Relaxed structures from a DFT study of the etch step (*O)3ZrF + HF(g) → (*O)2ZrF2···*OH (HF adding across the Zr-O back bond; Zr in place of the reacting Si atom) on α-cristobalite SiO2(101) with 4.9 single silanols per nm²

They can include metastable forms, forms that only their symmetry keeps from distorting, and reference structures, such as a clean host or a free molecule. Many lattices were held, and may come from another functional. Learned potentials proposed many of the starting structures, and made any amorphous part.

A slab (2 F, 16 H, 63 O, 31 Si and 1 Zr atoms), relaxed in r2SCAN+rVV10 with the first 40 atoms held:
113
Lattice="12.8567 0 0 -2.0524 12.6918 0 0 0 25" pbc="T T F"
H 7.08 2.814 6
H 3.353 5.987 6
H -0.375 9.16 6
H 8.755 12.333 6
H 1.73 0.184 6.474
H 10.859 3.357 6.474
H 7.132 6.53 6.474
H 3.405 9.703 6.474
O 5.86 1.102 7.332
O 2.133 4.275 7.332
O 11.262 7.448 7.332
O 7.535 10.621 7.332
Si 6.589 2.542 7.355
Si 2.862 5.715 7.355
Si -0.866 8.888 7.355
Si 8.264 12.061 7.355
Si 2.254 0.294 7.843
O 9.266 0.518 7.774
Si 11.383 3.467 7.843
O 5.539 3.691 7.774
Si 7.656 6.64 7.843
O 1.812 6.864 7.774
Si 3.929 9.813 7.843
O 10.942 10.037 7.774
O 0 2.816 7.898
O 9.129 5.989 7.898
O 5.402 9.162 7.898
O 1.675 12.335 7.898
Si 5.232 0.017 8.345
O 2.383 1.84 8.29
Si 1.505 3.19 8.345
O 11.512 5.013 8.29
Si 10.634 6.363 8.345
O 7.785 8.186 8.29
Si 6.907 9.536 8.345
O 4.058 11.358 8.29
O 7.806 2.577 8.414
O 4.078 5.75 8.414
O 0.351 8.923 8.414
O 9.48 12.096 8.414
Si 5.378 4.892 8.85
Si 10.78 11.238 8.85
Si 9.106 1.716 8.86
O 10.408 2.67 8.867
O 6.676 5.855 8.864
Si 1.65 8.064 8.851
O 2.952 9.026 8.867
O -0.772 12.191 8.864
O 1.555 3.892 9.795
O 10.635 7.038 9.812
O 6.918 10.163 9.833
O 5.27 0.603 9.855
O 5.198 4.287 10.332
O 1.459 7.478 10.342
O 10.57 10.662 10.341
O 8.915 1.103 10.354
H 5.34 11.903 10.782
O 0.167 2.221 11.199
Si 0.891 3.666 11.242
Si 4.479 0.471 11.266
O 9.125 5.487 11.269
Si 9.972 6.862 11.273
Si 6.283 9.951 11.297
O 1.635 11.746 11.26
O 5.416 8.6 11.373
O 3.473 1.726 11.46
O 5.302 11.279 11.524
O -0.154 4.852 11.564
O 9.004 8.112 11.613
Si 9.508 1.442 11.849
Si 5.703 4.509 11.857
Si 1.945 7.697 11.872
Si 11.084 10.9 11.859
O 10.978 0.8 12.019
O 9.639 3.04 12.026
O 7.174 3.889 12.083
O 3.408 7.067 12.109
O -0.342 10.183 12.08
O 5.797 6.084 12.194
O 2.067 9.276 12.214
O -1.554 12.471 12.168
Si 12.518 1.155 12.313
Si 8.71 4.331 12.332
Si 1.188 10.626 12.339
O 2.042 3.723 12.38
O 11.156 6.84 12.372
Si 4.951 7.437 12.426
O 7.419 10.02 12.426
O 5.525 0.519 12.485
Si 3.335 2.8 12.682
Si -0.395 5.96 12.729
O 4.656 3.723 12.807
O 0.884 6.949 12.837
Si 8.776 9.198 12.805
O 10.012 10.236 12.862
O 8.547 0.778 12.951
Zr 4.927 12.478 13.55
O -0.129 1.801 13.792
O 1.45 11.312 13.799
O 8.882 4.849 13.852
O 5.259 7.915 13.937
H 0.775 1.759 14.138
O 2.971 2.051 14.081
O -0.753 5.229 14.136
H 5.098 8.85 14.149
F 4.959 10.59 14.107
H 9.775 5.028 14.174
H -0.357 4.369 14.318
O 8.64 8.525 14.261
H 3.586 1.391 14.419
H 7.846 8.01 14.445
H 1.337 10.757 14.575
F 6.548 0.547 15.25
